Relaxed structures: amorphous C94H6 at 2.391 g/cm³

A learned potential made each cell by melting and quenching, and DFT then relaxed it at 0 K.

A cell of the glass, at a fixed density (C97H6), relaxed in r2SCAN+rVV10:
103
Lattice="9.3345 0 0 0 9.3345 0 0 0 9.3345" pbc="T T T"
C 5.809 4.139 0.132
C 7.394 9.005 0.055
C 2.517 3.387 0.158
C 0.79 6.083 0.185
H 9.072 6.332 0.279
C 8.652 1.668 0.409
C 1.124 3.717 0.395
C 5.607 7.357 0.533
C 0.637 2.216 0.646
C 8.576 0.281 0.746
C 4.64 0.743 0.688
C 3.396 4.293 0.651
H 5.991 3.419 0.924
C 3.396 1.306 0.953
C 1.294 5.107 1.187
C 6.564 8.336 1.151
C 5.171 8.873 1.243
C 2.752 5.231 1.376
C 9.303 9.025 1.739
C 4.837 6.806 1.92
C 1.129 1.912 2.093
C 7.438 7.643 2.146
C 2.687 1.554 2.25
C 3.433 6.127 2.299
C 8.75 7.894 2.378
C 4.484 8.306 2.4
C 0.776 5.243 2.544
C 0.826 0.502 2.621
H 6.576 0.869 2.637
C 2.962 8.332 2.579
C 5.8 6.037 2.736
C 2.436 7.113 2.775
H 3.258 2.27 2.854
C 7.039 6.541 2.904
C 2.32 0.242 3.008
C 0.255 2.797 2.989
C 9.312 4.189 3.061
C 5.173 5.077 3.535
C 3.811 5.302 3.489
C 1.205 6.419 3.466
C 6.095 0.604 3.573
C 5.076 9.062 3.624
C 9.238 7.268 3.683
C 8.779 1.981 3.787
C 8.205 4.665 3.788
C 0.034 0.631 3.928
C 8.045 6.18 3.983
C 7.183 3.75 4.164
C 7.582 2.409 4.297
C 5.762 4.067 4.299
H 6.776 8.077 4.288
C 2.328 0.216 4.492
C 2.938 4.835 4.465
C 1.635 5.485 4.686
C 9.193 8.615 4.66
C 6.661 1.337 4.796
C 4.85 3.225 4.947
C 4.543 8.658 4.92
C 1.02 0.353 4.994
C 3.486 3.66 5.126
C 6.544 7.491 5.15
C 7.399 6.464 5.335
C 3.249 8.956 5.318
C 5.511 2.051 5.483
C 0.748 4.855 5.644
C 5.301 7.771 5.665
C 2.489 2.98 5.849
C 7.399 0.512 6.039
C 1.244 3.577 6.012
C 8.625 8.981 6.198
C 0.674 0.356 6.444
C 8.802 4.908 6.468
C 7.677 5.759 6.517
C 2.717 8.325 6.499
C 4.695 6.978 6.638
C 5.598 1.721 6.764
C 2.505 1.953 6.829
C 0.409 2.858 6.882
C 1.453 8.541 6.93
C 6.701 0.89 7.11
C 3.389 7.246 7.054
C 8.696 3.672 7.227
C 1.083 1.613 7.329
C 5.164 5.883 7.325
C 8.676 7.923 7.433
C 6.616 5.659 7.688
C 0.716 7.642 7.696
C 3.416 1.916 7.838
C 4.776 1.876 7.872
C 2.925 6.382 8.055
C 7.697 3.405 8.204
C 4.147 5.515 8.243
C 7.59 7.832 8.434
C 6.779 4.378 8.479
C 1.496 6.61 8.475
C 6.772 0.884 8.615
C 6.626 6.901 8.663
H 0.64 3.996 8.794
C 5.36 1.232 8.935
C 1.362 1.541 8.864
C 7.695 2.1 8.914
C 2.768 1.981 9.131
C 4.567 4.647 9.279

A cell of the glass, at a fixed density (C96H6), relaxed in r2SCAN+rVV10:
102
Lattice="9.3024 0 0 0 9.3024 0 0 0 9.3024" pbc="T T T"
C 6.485 6.033 0.019
C 9.245 5.531 0.229
C 8.78 4.082 0.337
C 6.12 7.345 0.297
C 7.164 3.767 0.373
C 4.601 4.476 0.418
C 3.209 0.336 0.534
C 4.455 2.989 0.601
C 4.828 0.597 0.727
C 0.846 1.831 0.719
C 5.422 2.041 0.74
C 6.841 2.324 0.737
C 2.383 1.589 0.841
C 6.125 4.857 0.856
H 1.915 6.07 0.861
C 0.263 7.841 0.921
C 2.971 6.262 0.985
C 3.139 2.691 1.103
C 0.532 3.294 1.084
C 7.687 1.276 1.318
C 0.108 6.456 1.283
H 2.954 8.921 1.318
C 9.058 0.992 1.459
C 3.651 5.034 1.524
C 5.544 7.583 1.534
H 3.045 7.114 1.66
H 7.602 7.743 1.786
C 5.415 9.038 1.859
C 2.771 3.79 2.03
C 1.275 3.907 2.062
C 0.033 8.889 2.055
C 6.894 0.338 2.225
C 5.985 5.19 2.341
C 5.445 6.588 2.565
C 7.857 8.476 2.552
C 4.47 5.474 2.728
C 0.344 6.138 2.821
C 6.709 4.315 3.179
C 0.68 4.682 3.17
C 1.068 8.616 3.18
C 4.754 9.056 3.186
C 1.325 7.23 3.444
H 3.86 8.491 3.41
C 6.603 1.013 3.516
C 7.227 3.264 3.537
C 3.222 3.684 3.522
C 8.615 6.518 3.826
C 7.798 7.67 3.795
C 3.732 4.93 3.886
C 1.648 0.311 4.049
C 1.59 1.802 3.968
C 5.519 0.422 4.099
C 7.517 1.989 4.051
C 2.806 2.586 4.294
C 0.51 2.509 4.393
C 0.463 4.024 4.408
C 2.19 6.854 4.568
C 8.653 1.665 4.759
C 3.141 5.866 4.859
C 8.585 5.884 5.137
C 7.203 7.758 5.082
C 2.246 9.239 5.277
C 5.453 0.253 5.532
C 3.306 2.166 5.52
C 0.008 4.804 5.64
H 4.508 9.043 5.693
C 7.649 6.619 5.839
C 2.053 7.787 5.757
C 6.441 8.538 5.947
C 8.714 0.85 6.023
C 2.846 0.915 6.108
C 4.514 2.647 6.093
C 3.534 5.964 6.259
C 5.466 1.5 6.399
C 0.729 7.892 6.569
C 4.976 3.805 6.681
C 6.702 2.226 6.763
C 3.042 7.188 6.751
C 0.207 9.228 6.771
C 8.028 1.757 6.895
C 4.232 5.019 7.085
C 7.067 6.607 7.095
C 6.319 3.483 7.166
C 0.114 4.733 7.178
C 6.464 7.895 7.237
C 3.412 0.612 7.407
C 4.732 0.924 7.613
C 0.536 7.193 7.826
C 8.844 2.307 7.903
C 8.702 3.743 8.097
C 7.196 4.185 8.077
C 6.987 5.654 8.112
C 0.3 5.835 8.112
C 3.17 7.584 8.109
C 0.361 0.144 8.195
C 4.099 5.271 8.473
C 6.07 8.333 8.515
C 3.002 8.959 8.467
C 0.367 1.474 8.627
C 5.358 0.193 8.699
C 3.47 6.447 8.927
C 0.388 8.168 8.876

A cell of the glass, at a fixed density (C96H6), relaxed in r2SCAN+rVV10:
102
Lattice="9.3024 0 0 0 9.3024 0 0 0 9.3024" pbc="T T T"
C 9.173 1.881 0.145
C 7.032 4.603 0.537
C 5.74 8.846 0.459
C 4.315 6.377 0.566
C 0.857 4.143 0.8
C 7.634 5.789 0.838
C 0.858 2.686 0.864
C 5.682 4.136 1.012
C 7.014 8.633 0.988
C 4.493 4.986 1.122
C 4.421 8.779 1.109
H 6.467 2.143 1.207
C 5.559 2.736 1.24
C 3.693 7.546 1.19
C 4.331 2.112 1.421
C 1.892 4.977 1.403
C 3.848 0.711 1.463
C 1.995 2.1 1.516
C 3.182 2.929 1.523
C 3.219 4.339 1.451
C 2.448 0.739 1.709
C 2.422 7.54 1.817
C 1.639 6.341 2.027
C 7.373 6.536 2.061
C 7.043 7.836 2.209
C 1.83 8.819 2.15
C 0.588 6.463 2.981
C 0.784 8.876 3.075
C 7.641 5.661 3.189
C 9.04 5.321 3.287
H 0.472 0.55 3.439
C 6.317 8.27 3.397
H 9.152 3.182 3.567
C 0.283 7.718 3.656
C 0.346 4.127 3.772
C 5.313 6.014 3.937
C 5.299 7.472 3.917
C 6.432 0.292 3.96
C 6.596 5.334 4.009
C 5.194 0.968 4.212
C 4.167 5.448 4.348
C 5.16 2.358 4.39
H 3.909 4.045 4.51
C 4.105 0.181 4.624
C 3.89 2.888 4.581
C 7.507 0.747 4.747
C 6.412 2.99 4.734
C 1.395 4.112 4.66
C 4.257 8.068 4.703
C 6.858 4.277 4.927
C 8.8 7.818 4.89
C 2.797 2.149 5.019
C 3.097 5.979 5.035
C 2.977 0.782 5.212
C 7.485 2.104 5.162
C 1.923 5.286 5.343
C 1.626 2.897 5.473
C 3.366 7.32 5.465
C 8.166 8.937 5.462
C 8.353 6.715 5.694
C 8.441 2.835 5.832
C 8.025 4.28 5.965
C 8.954 5.504 5.959
H 0.388 1.2 6.222
C 0.401 2.285 6.174
C 2.327 0.054 6.272
C 1.055 5.585 6.537
C 2.608 7.927 6.543
H 5.114 9.28 6.472
C 7.338 7.084 6.653
C 7.469 8.52 6.69
C 1.336 2.983 7.088
C 7.239 4.498 7.334
C 6.661 5.978 7.333
C 6.039 3.652 7.393
C 1.719 6.948 7.371
C 4.689 0.194 7.46
C 4.938 4.448 7.545
C 3.284 8.979 7.463
C 4.731 1.687 7.634
C 6.002 2.275 7.611
C 1.2 4.459 7.643
C 2.069 0.571 7.675
C 2.282 2.034 7.729
C 5.312 5.823 7.666
C 3.574 2.5 7.789
C 3.692 3.921 7.831
C 7.183 0.005 7.944
C 7.216 1.591 7.98
C 2.621 4.819 8.013
C 2.872 6.167 8.097
C 0.782 7.804 8.164
C 4.306 6.544 8.411
C 5.767 9.035 8.399
C 0.968 9.189 8.384
C 8.088 2.431 8.712
C 7.944 3.981 8.688
C 0.06 4.715 8.911
C 8.951 7.398 8.886
C 9.289 0.439 9.202
C 8.121 8.716 9.228
C 8.739 6.101 9.268
